Relaxed point defects in BAs (F-43m)

Each is one defect in a periodic cell, named by the atoms that it adds and removes. Nearby atoms may have rearranged, and its site needn't be the most stable one. Unless it was free, the lattice is the bulk crystal's, which may come from another functional.

One interstitial H atom (As27B27H, charge +1), loosely relaxed in r2SCAN:
55
Lattice="-7.1758 0 7.1758 0 7.1758 7.1758 -7.1758 7.1758 0" pbc="T T T"
B -2.413 0.012 2.417
B -4.759 2.391 2.38
B -0.013 2.391 2.386
B -7.118 4.762 2.397
As -3.573 3.589 3.576
As -5.963 5.981 3.589
As -8.367 8.37 3.588
B -7.131 2.432 4.732
B -4.772 0.01 4.767
B -2.391 2.392 4.783
B -9.564 4.785 4.78
B -4.758 4.787 4.781
B -7.171 7.171 4.78
As -5.966 3.601 5.964
As -8.367 5.978 5.969
As -3.571 5.986 5.978
As -10.759 8.367 5.97
As -5.973 8.367 5.968
As -8.364 10.755 5.974
B -7.061 0.113 7.014
B -9.551 2.399 7.164
B -4.8 2.372 7.158
B -11.948 4.784 7.168
B -7.169 4.784 7.167
H -0.979 6.734 7.216
B -9.564 7.172 7.168
B -4.778 7.172 7.169
B -7.169 9.559 7.169
B -9.607 11.897 7.18
As -3.575 8.367 8.345
As -5.96 10.749 8.346
As -8.366 3.593 8.358
As -10.757 5.977 8.358
As -5.975 5.978 8.358
As -13.156 8.378 8.375
As -8.366 8.365 8.356
As -10.799 10.721 8.37
As -8.512 12.985 8.534
B -9.561 4.785 9.56
B -4.793 4.775 9.562
B -11.957 7.163 9.555
B -7.168 7.174 9.556
B -9.567 9.552 9.555
As -8.363 5.98 10.746
As -10.766 8.365 10.749
As -5.963 8.373 10.732
As -8.381 10.764 10.743
As -13.161 10.755 10.755
As -10.777 13.143 10.763
B -9.551 7.181 11.943
B -7.18 4.782 11.95
B -11.957 9.563 11.951
As -8.364 8.457 13.058
As -10.76 10.761 13.139
As -13.122 13.139 13.106

One interstitial H atom (As27B27H, charge -1), loosely relaxed in r2SCAN:
55
Lattice="-7.1758 0 7.1758 0 7.1758 7.1758 -7.1758 7.1758 0" pbc="T T T"
B -6.842 6.844 0.346
H -6.165 6.165 1.093
As -3.609 3.607 3.562
As -6.001 5.996 3.562
As -8.386 8.383 3.564
B -2.41 2.408 4.766
B -4.808 4.806 4.771
B -7.19 7.188 4.772
As -6.005 3.599 5.953
As -8.388 5.993 5.961
As -3.603 6.003 5.953
As -10.783 8.39 5.964
As -5.996 8.386 5.961
As -8.393 10.782 5.963
B -4.799 2.43 7.166
B -7.191 4.797 7.163
B -2.432 4.798 7.164
B -9.581 7.192 7.165
B -4.8 7.189 7.163
B -7.195 9.58 7.164
As -8.39 3.593 8.344
As -10.781 5.997 8.348
As -3.596 8.387 8.344
As -6.001 10.779 8.347
As -5.996 5.994 8.356
As -13.116 8.431 8.394
As -8.389 8.387 8.357
As -10.782 10.781 8.354
As -8.434 13.116 8.392
B -9.581 4.801 9.546
B -4.804 9.579 9.545
B -7.185 2.418 9.556
B -4.802 4.799 9.561
B -11.945 7.214 9.582
B -7.193 7.19 9.559
B -2.421 7.183 9.557
B -9.585 9.582 9.565
B -7.222 11.942 9.582
As -8.395 5.998 10.749
As -6.001 8.393 10.749
As -10.759 8.382 10.764
As -13.173 10.778 10.754
As -8.387 10.756 10.763
As -10.781 13.171 10.753
B -7.193 4.804 11.94
B -4.805 7.191 11.939
B -11.968 9.58 11.949
B -9.583 11.966 11.949
B -9.574 7.214 11.956
B -7.217 9.57 11.958
As -10.761 10.76 13.139
As -13.132 13.133 13.104
As -8.343 8.336 13.163
B -9.561 9.558 14.309
B -11.942 11.939 14.302

One interstitial H atom (As64B64H, atomic moments summing to 0.6 μB), relaxed in r2SCAN:
129
Lattice="-9.5677 0 9.5677 0 9.5677 9.5677 -9.5677 9.5677 0" pbc="T T T"
As -3.586 3.589 3.585
As -5.98 5.983 3.585
As -8.381 8.375 3.585
As -10.762 10.756 3.584
B -7.168 2.397 4.772
B -2.388 2.389 4.78
B -4.78 4.786 4.779
B -7.177 7.177 4.779
B -9.572 9.563 4.785
B -4.785 9.565 4.784
B -7.18 11.954 4.784
B -9.569 14.348 4.784
As -5.974 3.594 5.974
As -8.372 5.981 5.977
As -3.586 5.983 5.979
As -10.768 8.369 5.982
As -5.98 8.371 5.981
As -13.154 10.764 5.976
As -8.375 10.761 5.982
As -10.765 13.157 5.982
B -7.145 0.005 7.144
B -9.562 2.422 7.142
B -4.773 2.397 7.168
B -7.169 4.791 7.169
B -2.388 4.788 7.178
B -9.568 7.172 7.174
B -4.778 7.177 7.178
B -11.961 9.565 7.174
B -7.177 9.563 7.176
B -9.57 11.957 7.177
B -4.785 11.954 7.178
B -7.18 14.349 7.179
As -8.365 3.601 8.363
As -10.765 5.98 8.371
As -5.977 5.981 8.372
As -13.156 8.372 8.371
As -8.373 8.369 8.372
As -3.584 8.376 8.382
As -15.535 10.773 8.362
As -10.767 10.763 8.372
As -5.982 10.762 8.373
As -13.155 13.159 8.372
As -8.375 13.156 8.375
As -10.761 15.556 8.382
B -9.361 0.2 9.359
B -11.945 2.386 9.566
B -7.148 2.418 9.561
B -9.565 4.784 9.564
B -16.747 7.188 9.566
B -11.96 7.173 9.567
B -7.175 7.172 9.568
B -14.349 9.568 9.563
B -9.568 9.565 9.567
B -4.786 9.564 9.571
B -11.961 11.958 9.567
B -7.178 11.957 9.569
B -14.37 14.329 9.568
B -9.571 14.349 9.57
B -4.785 14.348 9.568
B -12.023 16.681 9.573
H -10.079 18.638 10.037
As -17.894 10.81 10.746
As -10.761 3.591 10.76
As -13.157 5.98 10.763
As -8.372 5.979 10.763
As -15.545 8.376 10.76
As -10.765 8.372 10.764
As -5.982 8.37 10.767
As -13.157 10.765 10.763
As -8.373 10.763 10.766
As -3.583 10.756 10.76
As -15.547 13.157 10.76
As -10.767 13.154 10.766
As -5.982 13.156 10.764
As -13.2 15.503 10.771
As -8.381 15.556 10.76
As -11.054 17.657 11.053
B -9.569 2.385 11.945
B -16.748 9.564 11.947
B -11.958 4.783 11.957
B -14.351 7.176 11.957
B -9.568 7.173 11.958
B -11.96 9.566 11.959
B -7.175 9.565 11.96
B -14.359 11.953 11.959
B -9.568 11.958 11.96
B -4.779 11.957 11.955
B -16.748 14.343 11.959
B -11.969 14.332 11.969
B -7.178 14.356 11.954
B -14.369 16.731 11.969
B -9.57 16.684 12.019
B -12.022 19.13 12.022
As -10.763 5.981 13.155
As -13.156 8.373 13.155
As -8.372 8.372 13.156
As -15.555 10.759 13.155
As -10.764 10.764 13.155
As -5.976 10.764 13.154
As -17.945 13.149 13.155
As -13.165 13.142 13.163
As -8.372 13.16 13.153
As -15.563 15.54 13.164
As -10.77 15.505 13.197
As -13.199 17.933 13.199
B -11.958 7.176 14.35
B -9.564 9.57 14.348
B -11.96 11.953 14.356
B -14.358 14.345 14.356
B -9.568 14.332 14.367
B -16.748 16.742 14.357
B -11.97 16.731 14.367
B -14.371 19.131 14.37
As -10.761 8.376 15.544
As -8.362 10.774 15.533
As -10.762 13.16 15.543
As -15.545 17.946 15.544
As -13.156 10.76 15.553
As -15.553 13.152 15.551
As -17.945 15.548 15.553
As -13.165 15.541 15.561
B -9.567 7.189 16.747
B -11.945 9.567 16.747
B -11.96 14.344 16.746
B -14.359 16.742 16.747
As -10.744 10.815 17.888
As -13.156 13.15 17.943
As -15.554 15.549 17.944
As -17.889 17.962 17.888
